Relaxed structures from a DFT study of these cases:
- a 2-atom Mn cluster on Ru(0001)
- a single Mn adatom on Ru(0001)
- a 3-atom Mn cluster on Ru(0001)
- a 4-atom Mn cluster on Ru(0001)
- a 5-atom Mn cluster on Ru(0001)
- a 6-atom Mn cluster on Ru(0001)

They can include metastable forms and reference structures, such as a clean host or a free molecule. Learned potentials proposed many of the starting structures, and made any amorphous part.

A slab (MnRu64, net moment 3.7 μB), relaxed in r2SCAN+rVV10 with the first 32 atoms held:
65
Lattice="10.7864 0 0 5.3932 9.3413 0 0 0 24.9" pbc="T T F"
Ru 0 0 2
Ru 2.697 0 2
Ru 5.393 0 2
Ru 8.09 0 2
Ru 1.348 2.335 2
Ru 4.045 2.335 2
Ru 6.742 2.335 2
Ru 9.438 2.335 2
Ru 2.697 4.671 2
Ru 5.393 4.671 2
Ru 8.09 4.671 2
Ru 10.786 4.671 2
Ru 4.045 7.006 2
Ru 6.742 7.006 2
Ru 9.438 7.006 2
Ru 12.135 7.006 2
Ru 2.697 1.557 4.127
Ru 5.393 1.557 4.127
Ru 8.09 1.557 4.127
Ru 10.786 1.557 4.127
Ru 4.045 3.892 4.127
Ru 6.742 3.892 4.127
Ru 9.438 3.892 4.127
Ru 12.135 3.892 4.127
Ru 5.393 6.228 4.127
Ru 8.09 6.228 4.127
Ru 10.786 6.228 4.127
Ru 13.483 6.228 4.127
Ru 6.742 8.563 4.127
Ru 9.438 8.563 4.127
Ru 12.135 8.563 4.127
Ru 14.831 8.563 4.127
Ru 5.392 0 6.248
Ru 8.09 0 6.248
Ru 4.047 2.341 6.239
Ru 6.741 2.336 6.249
Ru 9.435 2.342 6.239
Ru 2.703 4.67 6.239
Ru 10.779 4.67 6.239
Ru 4.045 7.006 6.249
Ru 9.437 7.006 6.249
Ru 12.134 7.005 6.248
Ru 5.397 9.335 6.239
Ru 8.085 9.335 6.239
Ru 1.348 2.335 6.257
Ru 5.398 4.673 6.259
Ru 8.084 4.674 6.259
Ru 6.741 7 6.259
Ru 2.756 1.522 8.326
Ru 10.728 1.523 8.325
Ru 5.384 1.558 8.307
Ru 8.1 1.557 8.307
Ru 4.045 3.892 8.315
Ru 6.742 3.887 8.31
Ru 9.438 3.893 8.315
Ru 12.134 3.961 8.325
Ru 5.389 6.23 8.31
Ru 8.095 6.23 8.31
Ru 10.791 6.22 8.307
Ru 13.479 6.219 8.307
Ru 6.742 8.563 8.315
Ru 9.433 8.571 8.307
Ru 12.135 8.563 8.301
Ru 14.837 8.571 8.307
Mn 1.349 2.336 10.278

A slab (MnRu64, net moment 3.5 μB), relaxed in RPBE with the first 32 atoms held:
65
Lattice="10.9376 0 0 5.4688 9.4723 0 0 0 25.2491" pbc="T T F"
Ru 0 0 2.028
Ru 2.735 0 2.028
Ru 5.469 0 2.028
Ru 8.203 0 2.028
Ru 1.367 2.368 2.028
Ru 4.102 2.368 2.028
Ru 6.837 2.368 2.028
Ru 9.57 2.368 2.028
Ru 2.735 4.737 2.028
Ru 5.469 4.737 2.028
Ru 8.203 4.737 2.028
Ru 10.937 4.737 2.028
Ru 4.102 7.104 2.028
Ru 6.836 7.104 2.028
Ru 9.57 7.104 2.028
Ru 12.305 7.104 2.028
Ru 2.735 1.579 4.185
Ru 5.469 1.579 4.185
Ru 8.203 1.579 4.185
Ru 10.937 1.579 4.185
Ru 4.102 3.947 4.185
Ru 6.836 3.947 4.185
Ru 9.57 3.947 4.185
Ru 12.305 3.947 4.185
Ru 5.469 6.315 4.185
Ru 8.203 6.315 4.185
Ru 10.937 6.315 4.185
Ru 13.672 6.315 4.185
Ru 6.837 8.683 4.185
Ru 9.57 8.683 4.185
Ru 12.305 8.683 4.185
Ru 15.039 8.683 4.185
Ru 5.468 0.001 6.334
Ru 8.204 0.001 6.334
Ru 1.367 2.368 6.342
Ru 4.104 2.375 6.326
Ru 6.836 2.369 6.335
Ru 9.568 2.375 6.326
Ru 2.741 4.736 6.326
Ru 5.474 4.739 6.345
Ru 8.198 4.739 6.345
Ru 10.931 4.735 6.326
Ru 4.102 7.104 6.335
Ru 6.836 7.098 6.345
Ru 9.57 7.104 6.335
Ru 12.305 7.103 6.334
Ru 5.473 9.467 6.326
Ru 8.199 9.467 6.326
Ru 2.795 1.544 8.445
Ru 10.877 1.544 8.445
Ru 5.458 1.579 8.42
Ru 8.214 1.579 8.42
Ru 4.104 3.948 8.429
Ru 6.836 3.941 8.423
Ru 9.568 3.948 8.429
Ru 12.305 4.017 8.445
Ru 5.463 6.318 8.423
Ru 8.209 6.318 8.423
Ru 10.943 6.306 8.419
Ru 13.667 6.306 8.419
Ru 6.836 8.681 8.429
Ru 9.565 8.692 8.42
Ru 12.305 8.683 8.413
Ru 15.045 8.692 8.42
Mn 1.367 2.368 10.375

A slab (MnRu64, net moment 3.3 μB), relaxed in PBEsol with the first 32 atoms held:
65
Lattice="10.7644 0 0 5.3822 9.3222 0 0 0 24.8492" pbc="T T F"
Ru 0 0 1.996
Ru 2.692 0 1.996
Ru 5.382 0 1.996
Ru 8.073 0 1.996
Ru 1.345 2.33 1.996
Ru 4.037 2.33 1.996
Ru 6.728 2.33 1.996
Ru 9.419 2.33 1.996
Ru 2.692 4.662 1.996
Ru 5.382 4.662 1.996
Ru 8.073 4.662 1.996
Ru 10.764 4.662 1.996
Ru 4.037 6.992 1.996
Ru 6.728 6.992 1.996
Ru 9.419 6.992 1.996
Ru 12.11 6.992 1.996
Ru 2.692 1.554 4.119
Ru 5.382 1.554 4.119
Ru 8.073 1.554 4.119
Ru 10.764 1.554 4.119
Ru 4.037 3.884 4.119
Ru 6.728 3.884 4.119
Ru 9.419 3.884 4.119
Ru 12.11 3.884 4.119
Ru 5.382 6.215 4.119
Ru 8.073 6.215 4.119
Ru 10.764 6.215 4.119
Ru 13.456 6.215 4.119
Ru 6.728 8.546 4.119
Ru 9.419 8.546 4.119
Ru 12.11 8.546 4.119
Ru 14.801 8.546 4.119
Ru 5.381 0.001 6.234
Ru 8.074 0.001 6.234
Ru 1.346 2.331 6.243
Ru 4.039 2.337 6.228
Ru 6.728 2.331 6.236
Ru 9.417 2.337 6.228
Ru 2.698 4.66 6.228
Ru 5.387 4.664 6.245
Ru 8.069 4.664 6.245
Ru 10.758 4.66 6.228
Ru 4.037 6.992 6.236
Ru 6.728 6.986 6.245
Ru 9.419 6.992 6.236
Ru 12.11 6.991 6.234
Ru 5.387 9.317 6.228
Ru 8.069 9.317 6.228
Ru 2.755 1.517 8.319
Ru 10.7 1.517 8.319
Ru 5.373 1.554 8.292
Ru 8.082 1.554 8.292
Ru 4.039 3.886 8.303
Ru 6.728 3.878 8.295
Ru 9.417 3.886 8.303
Ru 12.11 3.959 8.319
Ru 5.377 6.218 8.295
Ru 8.079 6.218 8.295
Ru 10.769 6.207 8.292
Ru 13.451 6.207 8.292
Ru 6.728 8.543 8.303
Ru 12.11 8.546 8.285
Ru 9.414 8.553 8.292
Ru 14.806 8.553 8.292
Mn 1.345 2.331 10.144

A slab (Mn2Ru64), relaxed in r2SCAN+rVV10 with the first 32 atoms held:
66
Lattice="10.7864 0 0 5.3932 9.3413 0 0 0 24.9" pbc="T T F"
Ru 0 0 2
Ru 2.697 0 2
Ru 5.393 0 2
Ru 8.09 0 2
Ru 1.348 2.335 2
Ru 4.045 2.335 2
Ru 6.742 2.335 2
Ru 9.438 2.335 2
Ru 2.697 4.671 2
Ru 5.393 4.671 2
Ru 8.09 4.671 2
Ru 10.786 4.671 2
Ru 4.045 7.006 2
Ru 6.742 7.006 2
Ru 9.438 7.006 2
Ru 12.135 7.006 2
Ru 2.697 1.557 4.127
Ru 5.393 1.557 4.127
Ru 8.09 1.557 4.127
Ru 10.786 1.557 4.127
Ru 4.045 3.892 4.127
Ru 6.742 3.892 4.127
Ru 9.438 3.892 4.127
Ru 12.135 3.892 4.127
Ru 5.393 6.228 4.127
Ru 8.09 6.228 4.127
Ru 10.786 6.228 4.127
Ru 13.483 6.228 4.127
Ru 6.742 8.563 4.127
Ru 9.438 8.563 4.127
Ru 12.135 8.563 4.127
Ru 14.831 8.563 4.127
Ru 2.697 0 6.236
Ru 5.397 0.001 6.235
Ru 10.777 0.006 6.229
Ru 4.044 2.336 6.245
Ru 6.749 2.338 6.231
Ru 12.126 2.34 6.23
Ru 8.091 4.663 6.231
Ru 6.741 7.007 6.245
Ru 9.44 7.002 6.234
Ru 8.088 0 6.256
Ru 9.438 2.336 6.253
Ru 2.697 4.673 6.253
Ru 5.392 4.672 6.255
Ru 10.786 4.672 6.256
Ru 4.044 7.005 6.254
Ru 12.137 7.005 6.253
Ru 2.657 1.58 8.327
Ru 5.441 1.577 8.315
Ru 8.085 1.553 8.304
Ru 10.796 1.552 8.301
Ru 4.049 3.883 8.322
Ru 6.737 3.894 8.301
Ru 9.439 3.898 8.305
Ru 12.137 3.892 8.305
Ru 5.404 6.229 8.322
Ru 8.099 6.178 8.314
Ru 10.788 6.229 8.313
Ru 13.485 6.226 8.31
Ru 6.702 8.587 8.325
Ru 12.135 8.561 8.314
Ru 14.833 8.562 8.305
Ru 9.464 8.546 8.378
Mn 4.069 0.916 10.348
Mn 7.963 7.694 10.348

A slab (Mn2Ru64), relaxed in r2SCAN+rVV10 with the first 32 atoms held:
66
Lattice="10.7864 0 0 5.3932 9.3413 0 0 0 24.9" pbc="T T F"
Ru 0 0 2
Ru 2.697 0 2
Ru 5.393 0 2
Ru 8.09 0 2
Ru 1.348 2.335 2
Ru 4.045 2.335 2
Ru 6.742 2.335 2
Ru 9.438 2.335 2
Ru 2.697 4.671 2
Ru 5.393 4.671 2
Ru 8.09 4.671 2
Ru 10.786 4.671 2
Ru 4.045 7.006 2
Ru 6.742 7.006 2
Ru 9.438 7.006 2
Ru 12.135 7.006 2
Ru 2.697 1.557 4.127
Ru 5.393 1.557 4.127
Ru 8.09 1.557 4.127
Ru 10.786 1.557 4.127
Ru 4.045 3.892 4.127
Ru 6.742 3.892 4.127
Ru 9.438 3.892 4.127
Ru 12.135 3.892 4.127
Ru 5.393 6.228 4.127
Ru 8.09 6.228 4.127
Ru 10.786 6.228 4.127
Ru 13.483 6.228 4.127
Ru 6.742 8.563 4.127
Ru 9.438 8.563 4.127
Ru 12.135 8.563 4.127
Ru 14.831 8.563 4.127
Ru 0.003 -0.001 6.249
Ru 2.697 0.002 6.224
Ru 5.393 0 6.246
Ru 8.085 0.01 6.233
Ru 1.352 2.335 6.25
Ru 9.436 2.338 6.244
Ru 2.704 4.667 6.24
Ru 10.777 4.671 6.232
Ru 4.053 7.004 6.24
Ru 9.439 7.008 6.246
Ru 12.134 7.008 6.245
Ru 4.05 2.345 6.252
Ru 6.741 2.34 6.257
Ru 5.398 4.669 6.264
Ru 8.087 4.672 6.257
Ru 6.737 6.999 6.252
Ru 2.763 1.522 8.332
Ru 5.389 1.55 8.308
Ru 8.093 1.556 8.316
Ru 4.038 3.894 8.323
Ru 6.748 3.89 8.31
Ru 9.441 3.891 8.315
Ru 12.132 3.967 8.314
Ru 5.389 6.234 8.322
Ru 8.094 6.236 8.308
Ru 10.79 6.217 8.302
Ru 13.487 6.226 8.303
Ru 6.805 8.524 8.332
Ru 14.768 8.53 8.314
Ru 9.425 8.571 8.308
Ru 12.146 8.566 8.302
Ru 10.748 1.58 8.37
Mn 1.441 2.428 10.296
Mn 5.36 9.221 10.296

A slab (Mn2Ru64, net moment 7.7 μB), relaxed in r2SCAN+rVV10 with the first 32 atoms held:
66
Lattice="10.7864 0 0 5.3932 9.3413 0 0 0 24.9" pbc="T T F"
Ru 0 0 2
Ru 2.697 0 2
Ru 5.393 0 2
Ru 8.09 0 2
Ru 1.348 2.335 2
Ru 4.045 2.335 2
Ru 6.742 2.335 2
Ru 9.438 2.335 2
Ru 2.697 4.671 2
Ru 5.393 4.671 2
Ru 8.09 4.671 2
Ru 10.786 4.671 2
Ru 4.045 7.006 2
Ru 6.742 7.006 2
Ru 9.438 7.006 2
Ru 12.135 7.006 2
Ru 2.697 1.557 4.127
Ru 5.393 1.557 4.127
Ru 8.09 1.557 4.127
Ru 10.786 1.557 4.127
Ru 4.045 3.892 4.127
Ru 6.742 3.892 4.127
Ru 9.438 3.892 4.127
Ru 12.135 3.892 4.127
Ru 5.393 6.228 4.127
Ru 8.09 6.228 4.127
Ru 10.786 6.228 4.127
Ru 13.483 6.228 4.127
Ru 6.742 8.563 4.127
Ru 9.438 8.563 4.127
Ru 12.135 8.563 4.127
Ru 14.831 8.563 4.127
Ru 2.703 0.001 6.239
Ru 9.436 2.328 6.229
Ru 2.698 4.67 6.25
Ru 5.396 4.665 6.239
Ru 8.087 4.663 6.234
Ru 10.784 4.672 6.24
Ru 6.735 7.01 6.244
Ru 9.443 7.013 6.235
Ru 12.14 7.012 6.23
Ru 14.833 7.013 6.246
Ru 16.175 9.337 6.246
Ru 5.397 0.002 6.261
Ru 8.085 0.003 6.259
Ru 1.35 2.335 6.25
Ru 4.044 2.336 6.25
Ru 6.742 2.331 6.261
Ru 2.692 1.549 8.309
Ru 5.389 1.56 8.309
Ru 8.093 1.565 8.307
Ru 10.79 1.553 8.302
Ru 4.05 3.902 8.309
Ru 6.738 3.887 8.32
Ru 9.437 3.853 8.32
Ru 12.124 3.899 8.313
Ru 5.33 6.194 8.325
Ru 10.819 6.248 8.32
Ru 13.488 6.226 8.302
Ru 6.738 8.636 8.325
Ru 9.44 8.569 8.32
Ru 12.129 8.556 8.307
Ru 14.834 8.561 8.317
Ru 8.112 6.215 8.357
Mn 6.725 7.02 10.289
Mn 9.5 5.411 10.355

A slab (Mn2Ru64), relaxed in r2SCAN+rVV10 with the first 32 atoms held:
66
Lattice="10.7864 0 0 5.3932 9.3413 0 0 0 24.9" pbc="T T F"
Ru 0 0 2
Ru 2.697 0 2
Ru 5.393 0 2
Ru 8.09 0 2
Ru 1.348 2.335 2
Ru 4.045 2.335 2
Ru 6.742 2.335 2
Ru 9.438 2.335 2
Ru 2.697 4.671 2
Ru 5.393 4.671 2
Ru 8.09 4.671 2
Ru 10.786 4.671 2
Ru 4.045 7.006 2
Ru 6.742 7.006 2
Ru 9.438 7.006 2
Ru 12.135 7.006 2
Ru 2.697 1.557 4.127
Ru 5.393 1.557 4.127
Ru 8.09 1.557 4.127
Ru 10.786 1.557 4.127
Ru 4.045 3.892 4.127
Ru 6.742 3.892 4.127
Ru 9.438 3.892 4.127
Ru 12.135 3.892 4.127
Ru 5.393 6.228 4.127
Ru 8.09 6.228 4.127
Ru 10.786 6.228 4.127
Ru 13.483 6.228 4.127
Ru 6.742 8.563 4.127
Ru 9.438 8.563 4.127
Ru 12.135 8.563 4.127
Ru 14.831 8.563 4.127
Ru 0 0 6.237
Ru 1.351 2.339 6.234
Ru 4.051 2.341 6.231
Ru 6.735 2.341 6.231
Ru 9.436 2.339 6.234
Ru 4.045 6.996 6.23
Ru 6.741 6.996 6.23
Ru 8.089 9.34 6.245
Ru 13.484 9.34 6.245
Ru 2.696 4.669 6.256
Ru 5.393 4.671 6.253
Ru 8.091 4.669 6.256
Ru 10.787 4.674 6.253
Ru 9.44 7.006 6.254
Ru 12.133 7.006 6.254
Ru 10.787 9.34 6.255
Ru 2.738 1.588 8.314
Ru 5.393 1.552 8.301
Ru 8.049 1.589 8.314
Ru 4.039 3.891 8.304
Ru 6.747 3.891 8.304
Ru 9.44 3.894 8.314
Ru 12.133 3.894 8.314
Ru 5.393 6.239 8.301
Ru 8.09 6.229 8.305
Ru 10.787 6.23 8.31
Ru 13.483 6.229 8.305
Ru 6.743 8.517 8.328
Ru 14.831 8.517 8.327
Ru 9.431 8.571 8.322
Ru 12.142 8.57 8.322
Ru 10.786 1.587 8.379
Mn 1.484 0.731 10.347
Mn 9.3 0.729 10.347

A slab (Mn2Ru64), relaxed in RPBE with the first 32 atoms held:
66
Lattice="10.9376 0 0 5.4688 9.4723 0 0 0 25.2491" pbc="T T F"
Ru 0 0 2.028
Ru 2.735 0 2.028
Ru 5.469 0 2.028
Ru 8.203 0 2.028
Ru 1.367 2.368 2.028
Ru 4.102 2.368 2.028
Ru 6.837 2.368 2.028
Ru 9.57 2.368 2.028
Ru 2.735 4.737 2.028
Ru 5.469 4.737 2.028
Ru 8.203 4.737 2.028
Ru 10.937 4.737 2.028
Ru 4.102 7.104 2.028
Ru 6.836 7.104 2.028
Ru 9.57 7.104 2.028
Ru 12.305 7.104 2.028
Ru 2.735 1.579 4.185
Ru 5.469 1.579 4.185
Ru 8.203 1.579 4.185
Ru 10.937 1.579 4.185
Ru 4.102 3.947 4.185
Ru 6.836 3.947 4.185
Ru 9.57 3.947 4.185
Ru 12.305 3.947 4.185
Ru 5.469 6.315 4.185
Ru 8.203 6.315 4.185
Ru 10.937 6.315 4.185
Ru 13.672 6.315 4.185
Ru 6.837 8.683 4.185
Ru 9.57 8.683 4.185
Ru 12.305 8.683 4.185
Ru 15.039 8.683 4.185
Ru 2.733 0.001 6.312
Ru 5.468 0 6.332
Ru 8.2 0.008 6.321
Ru 1.371 2.368 6.334
Ru 4.106 2.377 6.337
Ru 6.833 2.371 6.344
Ru 9.566 2.371 6.327
Ru 2.74 4.731 6.328
Ru 8.2 4.737 6.344
Ru 10.929 4.736 6.321
Ru 4.109 7.102 6.328
Ru 6.831 7.096 6.337
Ru 9.57 7.105 6.332
Ru 12.303 7.105 6.331
Ru 5.471 9.469 6.334
Ru 5.473 4.734 6.351
Ru 5.463 1.571 8.419
Ru 8.204 1.579 8.424
Ru 4.096 3.949 8.433
Ru 6.842 3.944 8.422
Ru 9.571 3.946 8.424
Ru 12.302 4.014 8.437
Ru 5.464 6.319 8.433
Ru 8.207 6.324 8.419
Ru 10.943 6.303 8.413
Ru 13.674 6.314 8.415
Ru 9.557 8.691 8.419
Ru 12.318 8.685 8.413
Ru 14.979 8.652 8.437
Ru 2.8 1.546 8.453
Ru 10.894 1.604 8.484
Ru 6.898 8.642 8.453
Mn 1.437 2.399 10.405
Mn 5.477 9.396 10.405

A slab (Mn2Ru64), relaxed in PBEsol with the first 32 atoms held:
66
Lattice="10.7644 0 0 5.3822 9.3222 0 0 0 24.8492" pbc="T T F"
Ru 0 0 1.996
Ru 2.692 0 1.996
Ru 5.382 0 1.996
Ru 8.073 0 1.996
Ru 1.345 2.33 1.996
Ru 4.037 2.33 1.996
Ru 6.728 2.33 1.996
Ru 9.419 2.33 1.996
Ru 2.692 4.662 1.996
Ru 5.382 4.662 1.996
Ru 8.073 4.662 1.996
Ru 10.764 4.662 1.996
Ru 4.037 6.992 1.996
Ru 6.728 6.992 1.996
Ru 9.419 6.992 1.996
Ru 12.11 6.992 1.996
Ru 2.692 1.554 4.119
Ru 5.382 1.554 4.119
Ru 8.073 1.554 4.119
Ru 10.764 1.554 4.119
Ru 4.037 3.884 4.119
Ru 6.728 3.884 4.119
Ru 9.419 3.884 4.119
Ru 12.11 3.884 4.119
Ru 5.382 6.215 4.119
Ru 8.073 6.215 4.119
Ru 10.764 6.215 4.119
Ru 13.456 6.215 4.119
Ru 6.728 8.546 4.119
Ru 9.419 8.546 4.119
Ru 12.11 8.546 4.119
Ru 14.801 8.546 4.119
Ru 2.69 0.001 6.215
Ru 5.382 -0.001 6.232
Ru 8.07 0.007 6.223
Ru 1.35 2.329 6.235
Ru 4.04 2.339 6.237
Ru 6.725 2.333 6.243
Ru 9.413 2.334 6.226
Ru 2.696 4.656 6.23
Ru 8.07 4.662 6.243
Ru 10.757 4.66 6.223
Ru 4.043 6.99 6.23
Ru 6.722 6.984 6.237
Ru 9.419 6.992 6.233
Ru 12.109 6.992 6.232
Ru 5.386 9.319 6.235
Ru 5.385 4.66 6.251
Ru 2.762 1.517 8.331
Ru 5.378 1.547 8.292
Ru 8.073 1.555 8.298
Ru 10.717 1.581 8.349
Ru 4.032 3.887 8.307
Ru 6.733 3.881 8.294
Ru 9.418 3.884 8.297
Ru 12.105 3.952 8.315
Ru 5.378 6.218 8.307
Ru 8.077 6.222 8.292
Ru 10.769 6.205 8.286
Ru 13.458 6.213 8.289
Ru 6.795 8.503 8.331
Ru 12.121 8.547 8.286
Ru 14.74 8.516 8.316
Ru 9.409 8.551 8.293
Mn 1.425 2.345 10.179
Mn 5.408 9.246 10.178

A slab (Mn3Ru64, net moment 3.6 μB), relaxed in r2SCAN+rVV10 with the first 32 atoms held:
67
Lattice="10.7864 0 0 5.3932 9.3413 0 0 0 24.9" pbc="T T F"
Ru 0 0 2
Ru 2.697 0 2
Ru 5.393 0 2
Ru 8.09 0 2
Ru 1.348 2.335 2
Ru 4.045 2.335 2
Ru 6.742 2.335 2
Ru 9.438 2.335 2
Ru 2.697 4.671 2
Ru 5.393 4.671 2
Ru 8.09 4.671 2
Ru 10.786 4.671 2
Ru 4.045 7.006 2
Ru 6.742 7.006 2
Ru 9.438 7.006 2
Ru 12.135 7.006 2
Ru 2.697 1.557 4.127
Ru 5.393 1.557 4.127
Ru 8.09 1.557 4.127
Ru 10.786 1.557 4.127
Ru 4.045 3.892 4.127
Ru 6.742 3.892 4.127
Ru 9.438 3.892 4.127
Ru 12.135 3.892 4.127
Ru 5.393 6.228 4.127
Ru 8.09 6.228 4.127
Ru 10.786 6.228 4.127
Ru 13.483 6.228 4.127
Ru 6.742 8.563 4.127
Ru 9.438 8.563 4.127
Ru 12.135 8.563 4.127
Ru 14.831 8.563 4.127
Ru 0.001 0.002 6.24
Ru 2.705 0.005 6.249
Ru 8.082 0.004 6.249
Ru 1.355 2.33 6.235
Ru 9.431 2.33 6.235
Ru 2.705 4.668 6.236
Ru 5.393 4.662 6.249
Ru 8.082 4.667 6.235
Ru 10.786 4.67 6.242
Ru 6.743 7.006 6.24
Ru 9.436 7.015 6.235
Ru 12.137 7.014 6.237
Ru 14.829 7.005 6.242
Ru 5.391 0.004 6.263
Ru 4.047 2.332 6.263
Ru 6.736 2.332 6.262
Ru 2.688 1.56 8.316
Ru 5.393 1.557 8.309
Ru 8.097 1.559 8.314
Ru 10.786 1.628 8.315
Ru 4.035 3.897 8.315
Ru 6.747 3.897 8.314
Ru 9.432 3.889 8.298
Ru 12.14 3.89 8.3
Ru 8.151 6.191 8.315
Ru 10.787 6.234 8.3
Ru 13.429 6.196 8.316
Ru 9.436 8.554 8.316
Ru 12.134 8.552 8.315
Ru 5.396 6.169 8.355
Ru 6.782 8.587 8.367
Ru 14.781 8.595 8.355
Mn 10.787 0.129 10.332
Mn 6.854 6.943 10.332
Mn 14.777 6.974 10.323

A slab (Mn3Ru64, net moment 3.6 μB), relaxed in RPBE with the first 32 atoms held:
67
Lattice="10.9376 0 0 5.4688 9.4723 0 0 0 25.2491" pbc="T T F"
Ru 0 0 2.028
Ru 2.735 0 2.028
Ru 5.469 0 2.028
Ru 8.203 0 2.028
Ru 1.367 2.368 2.028
Ru 4.102 2.368 2.028
Ru 6.837 2.368 2.028
Ru 9.57 2.368 2.028
Ru 2.735 4.737 2.028
Ru 5.469 4.737 2.028
Ru 8.203 4.737 2.028
Ru 10.937 4.737 2.028
Ru 4.102 7.104 2.028
Ru 6.836 7.104 2.028
Ru 9.57 7.104 2.028
Ru 12.305 7.104 2.028
Ru 2.735 1.579 4.185
Ru 5.469 1.579 4.185
Ru 8.203 1.579 4.185
Ru 10.937 1.579 4.185
Ru 4.102 3.947 4.185
Ru 6.836 3.947 4.185
Ru 9.57 3.947 4.185
Ru 12.305 3.947 4.185
Ru 5.469 6.315 4.185
Ru 8.203 6.315 4.185
Ru 10.937 6.315 4.185
Ru 13.672 6.315 4.185
Ru 6.837 8.683 4.185
Ru 9.57 8.683 4.185
Ru 12.305 8.683 4.185
Ru 15.039 8.683 4.185
Ru 0.002 0.003 6.324
Ru 2.743 0.005 6.335
Ru 5.467 0.004 6.349
Ru 8.194 0.005 6.333
Ru 1.374 2.364 6.323
Ru 4.104 2.365 6.35
Ru 6.832 2.366 6.349
Ru 9.564 2.364 6.324
Ru 2.742 4.735 6.326
Ru 5.468 4.726 6.332
Ru 8.197 4.733 6.324
Ru 10.937 4.736 6.33
Ru 6.839 7.105 6.324
Ru 9.57 7.113 6.323
Ru 12.308 7.112 6.326
Ru 15.036 7.103 6.325
Ru 2.727 1.58 8.43
Ru 5.469 1.579 8.421
Ru 8.208 1.582 8.427
Ru 10.937 1.646 8.435
Ru 4.093 3.949 8.427
Ru 6.841 3.95 8.427
Ru 9.566 3.944 8.411
Ru 12.309 3.946 8.412
Ru 8.261 6.282 8.435
Ru 10.939 6.32 8.412
Ru 13.627 6.289 8.44
Ru 9.569 8.676 8.429
Ru 12.302 8.675 8.427
Ru 5.472 6.254 8.474
Ru 6.877 8.707 8.492
Ru 14.988 8.716 8.473
Mn 10.918 0.089 10.441
Mn 6.905 7.046 10.44
Mn 4.119 7.114 10.432

A slab (Mn3Ru64, net moment 3.4 μB), relaxed in PBEsol with the first 32 atoms held:
67
Lattice="10.7644 0 0 5.3822 9.3222 0 0 0 24.8492" pbc="T T F"
Ru 0 0 1.996
Ru 2.692 0 1.996
Ru 5.382 0 1.996
Ru 8.073 0 1.996
Ru 1.345 2.33 1.996
Ru 4.037 2.33 1.996
Ru 6.728 2.33 1.996
Ru 9.419 2.33 1.996
Ru 2.692 4.662 1.996
Ru 5.382 4.662 1.996
Ru 8.073 4.662 1.996
Ru 10.764 4.662 1.996
Ru 4.037 6.992 1.996
Ru 6.728 6.992 1.996
Ru 9.419 6.992 1.996
Ru 12.11 6.992 1.996
Ru 2.692 1.554 4.119
Ru 5.382 1.554 4.119
Ru 8.073 1.554 4.119
Ru 10.764 1.554 4.119
Ru 4.037 3.884 4.119
Ru 6.728 3.884 4.119
Ru 9.419 3.884 4.119
Ru 12.11 3.884 4.119
Ru 5.382 6.215 4.119
Ru 8.073 6.215 4.119
Ru 10.764 6.215 4.119
Ru 13.456 6.215 4.119
Ru 6.728 8.546 4.119
Ru 9.419 8.546 4.119
Ru 12.11 8.546 4.119
Ru 14.801 8.546 4.119
Ru 0.002 0.003 6.225
Ru 2.7 0.005 6.234
Ru 5.38 0.003 6.249
Ru 8.062 0.006 6.231
Ru 1.352 2.326 6.226
Ru 4.038 2.328 6.249
Ru 6.725 2.329 6.248
Ru 9.414 2.327 6.227
Ru 5.382 4.649 6.23
Ru 2.698 4.662 6.23
Ru 8.068 4.659 6.227
Ru 10.764 4.661 6.233
Ru 6.731 6.993 6.225
Ru 9.418 7 6.226
Ru 12.114 6.997 6.23
Ru 14.798 6.991 6.224
Ru 2.686 1.555 8.302
Ru 5.382 1.554 8.291
Ru 8.075 1.558 8.299
Ru 10.764 1.618 8.315
Ru 4.029 3.884 8.3
Ru 6.732 3.884 8.298
Ru 9.415 3.882 8.286
Ru 12.114 3.884 8.287
Ru 5.384 6.15 8.337
Ru 8.128 6.182 8.315
Ru 10.766 6.219 8.287
Ru 13.419 6.194 8.321
Ru 9.417 8.541 8.302
Ru 12.106 8.539 8.3
Ru 14.746 8.58 8.337
Ru 6.772 8.57 8.366
Mn 10.745 0.044 10.228
Mn 6.756 6.948 10.229
Mn 4.108 7.032 10.233

A slab (Mn4Ru64, net moment 0.2 μB), relaxed in r2SCAN+rVV10 with the first 32 atoms held:
68
Lattice="10.7864 0 0 5.3932 9.3413 0 0 0 24.9" pbc="T T F"
Ru 0 0 2
Ru 2.697 0 2
Ru 5.393 0 2
Ru 8.09 0 2
Ru 1.348 2.335 2
Ru 4.045 2.335 2
Ru 6.742 2.335 2
Ru 9.438 2.335 2
Ru 2.697 4.671 2
Ru 5.393 4.671 2
Ru 8.09 4.671 2
Ru 10.786 4.671 2
Ru 4.045 7.006 2
Ru 6.742 7.006 2
Ru 9.438 7.006 2
Ru 12.135 7.006 2
Ru 2.697 1.557 4.127
Ru 5.393 1.557 4.127
Ru 8.09 1.557 4.127
Ru 10.786 1.557 4.127
Ru 4.045 3.892 4.127
Ru 6.742 3.892 4.127
Ru 9.438 3.892 4.127
Ru 12.135 3.892 4.127
Ru 5.393 6.228 4.127
Ru 8.09 6.228 4.127
Ru 10.786 6.228 4.127
Ru 13.483 6.228 4.127
Ru 6.742 8.563 4.127
Ru 9.438 8.563 4.127
Ru 12.135 8.563 4.127
Ru 14.831 8.563 4.127
Ru 10.786 0.003 6.235
Ru 1.353 2.331 6.234
Ru 9.433 2.331 6.234
Ru 8.088 4.678 6.221
Ru 10.786 4.67 6.244
Ru 13.485 4.678 6.221
Ru 4.041 7 6.244
Ru 6.745 7 6.243
Ru 9.437 7.016 6.246
Ru 12.136 7.016 6.246
Ru 8.097 9.34 6.246
Ru 13.476 9.34 6.246
Ru 5.393 0 6.267
Ru 4.056 2.333 6.253
Ru 6.73 2.333 6.252
Ru 5.393 4.66 6.256
Ru 2.691 1.564 8.308
Ru 5.393 1.564 8.321
Ru 8.095 1.565 8.308
Ru 10.786 1.619 8.31
Ru 3.976 3.857 8.326
Ru 6.811 3.857 8.327
Ru 9.428 3.888 8.301
Ru 12.145 3.888 8.301
Ru 8.149 6.194 8.33
Ru 10.787 6.228 8.301
Ru 13.424 6.195 8.33
Ru 6.786 8.588 8.347
Ru 9.431 8.558 8.317
Ru 12.141 8.557 8.317
Ru 14.786 8.589 8.348
Ru 5.393 6.22 8.387
Mn 10.788 0.072 10.324
Mn 5.394 4.473 10.318
Mn 6.86 6.993 10.365
Mn 14.716 6.993 10.366
